Relaxed crystal structures

Ba(ClO2)2 (Imm2), relaxed in r2SCAN:
{"group": "Imm2", "cell": {"a": 11.248, "b": 4.933, "c": 4.694}, "sites": [["Ba", "2a", 0, 0, 0], ["Cl", "4c", 0.2592, 0, 0.6409], ["O", "4c", 0.1367, 0, 0.477], ["O", "4c", 0.3734, 0, 0.4465]]}

NaBr2(ClO2) (C2), relaxed in r2SCAN:
{"group": "C2", "cell": {"a": 6.573, "b": 6.552, "c": 7.49, "beta": 98.3}, "sites": [["Na", "2a", 0, 0.523, 0], ["Cl", "2a", 0, -0.0176, 0], ["O", "4c", 0.1955, 0.8415, 0.0227], ["Br", "4c", 0.3937, 0.8413, 0.3576]]}

Na2BrO(ClO2) (Pm), relaxed in r2SCAN:
{"group": "Pm", "cell": {"a": 8.248, "b": 3.599, "c": 4.567, "beta": 105.76}, "sites": [["Na", "1b", 0.195, 0.5, 0.047], ["Na", "1b", 0.7824, 0.5, 0.8199], ["Cl", "1a", 0.5657, 0, 0.2248], ["O", "1a", 0.3697, 0, 0.1084], ["O", "1a", 0.6236, 0, 0.5814], ["O", "1a", -0.0178, 0, 0.0183], ["Br", "1a", 0.0214, 0, 0.4347]]}

Na3Br3(ClO2)2 (C2/m), relaxed in r2SCAN:
{"group": "C2/m", "cell": {"a": 10.81, "b": 3.983, "c": 12.364, "beta": 109.23}, "sites": [["Na", "2a", 0, 0, 0], ["Na", "4i", 0.4748, 0, 0.2164], ["Cl", "4i", 0.757, 0, 0.187], ["O", "4i", 0.6128, 0, 0.1001], ["O", "4i", 0.8634, 0, 0.1254], ["Br", "2c", 0, 0, 0.5], ["Br", "4i", 0.1416, 0, 0.3693]]}

Na3Br3(ClO2)2 (C2/m), relaxed in r2SCAN:
{"group": "C2/m", "cell": {"a": 6.441, "b": 5.569, "c": 16.547, "beta": 120.39}, "sites": [["Na", "2a", 0, 0, 0], ["Na", "4i", 0.4465, 0, 0.236], ["Cl", "4i", 0.7322, 0, 0.1081], ["O", "8j", 0.1135, 0.2708, 0.1231], ["Br", "2d", 0.5, 0, 0.5], ["Br", "4i", 0.1516, 0, 0.3302]]}

ScBr3(ClO2)2 (C2), relaxed in r2SCAN:
{"group": "C2", "cell": {"a": 10.145, "b": 8.056, "c": 8.239, "beta": 134.12}, "sites": [["Sc", "2a", 0, 0, 0], ["Cl", "4c", 0.337, 0.1733, 0.0804], ["O", "4c", 0.1636, 0.1836, 0.0435], ["O", "4c", 0.327, 0.3251, 0.9545], ["Br", "2b", 0, -0.0158, 0.5], ["Br", "4c", 0.2263, -0.0247, 0.4571]]}

ScBr2O4(ClO2) (C2), relaxed in LDA:
{"group": "C2", "cell": {"a": 12.194, "b": 6.717, "c": 6.308, "beta": 127.59}, "sites": [["Sc", "2a", 0, 0, 0], ["Cl", "2b", 0, 0.1109, 0.5], ["Br", "4c", 0.2738, 0.119, 0.55], ["O", "4c", 0.9446, -0.0256, 0.2537], ["O", "4c", 0.1348, 0.223, 0.2498], ["O", "4c", 0.3258, 0.3235, 0.7614]]}

CaBrO2(ClO2) (C2), relaxed in r2SCAN:
{"group": "C2", "cell": {"a": 6.697, "b": 6.449, "c": 6.382, "beta": 120.11}, "sites": [["Ca", "2a", 0, 0, 0], ["Cl", "2a", 0, 0.4799, 0], ["Br", "2b", 0, 0.7282, 0.5], ["O", "4c", 0.8572, 0.3338, 0.0751], ["O", "4c", 0.1268, 0.8874, 0.3836]]}

LaBr3(ClO2)2 (C2/m), relaxed in r2SCAN:
{"group": "C2/m", "cell": {"a": 6.602, "b": 6.627, "c": 10.328, "beta": 111.5}, "sites": [["La", "2a", 0, 0, 0], ["Cl", "4i", 0.5461, 0, 0.1786], ["O", "8j", 0.3945, 0.1832, 0.1033], ["Br", "2c", 0, 0, 0.5], ["Br", "4i", 0.21, 0, 0.3368]]}

Hg(ClO2)Br (P1), relaxed in r2SCAN:
{"group": "P1", "cell": {"a": 6.728, "b": 5.254, "c": 4.072, "alpha": 121.67, "beta": 101.72, "gamma": 83.99}, "sites": [["Hg", "1a", 0, 0, 0], ["Br", "1a", 0.2729, 0.0704, 0.7256], ["O", "1a", 0.7533, 0.9525, 0.2337], ["Cl", "1a", 0.6847, 0.6306, 1.1148], ["O", "1a", 0.8438, 0.516, 0.3446]]}
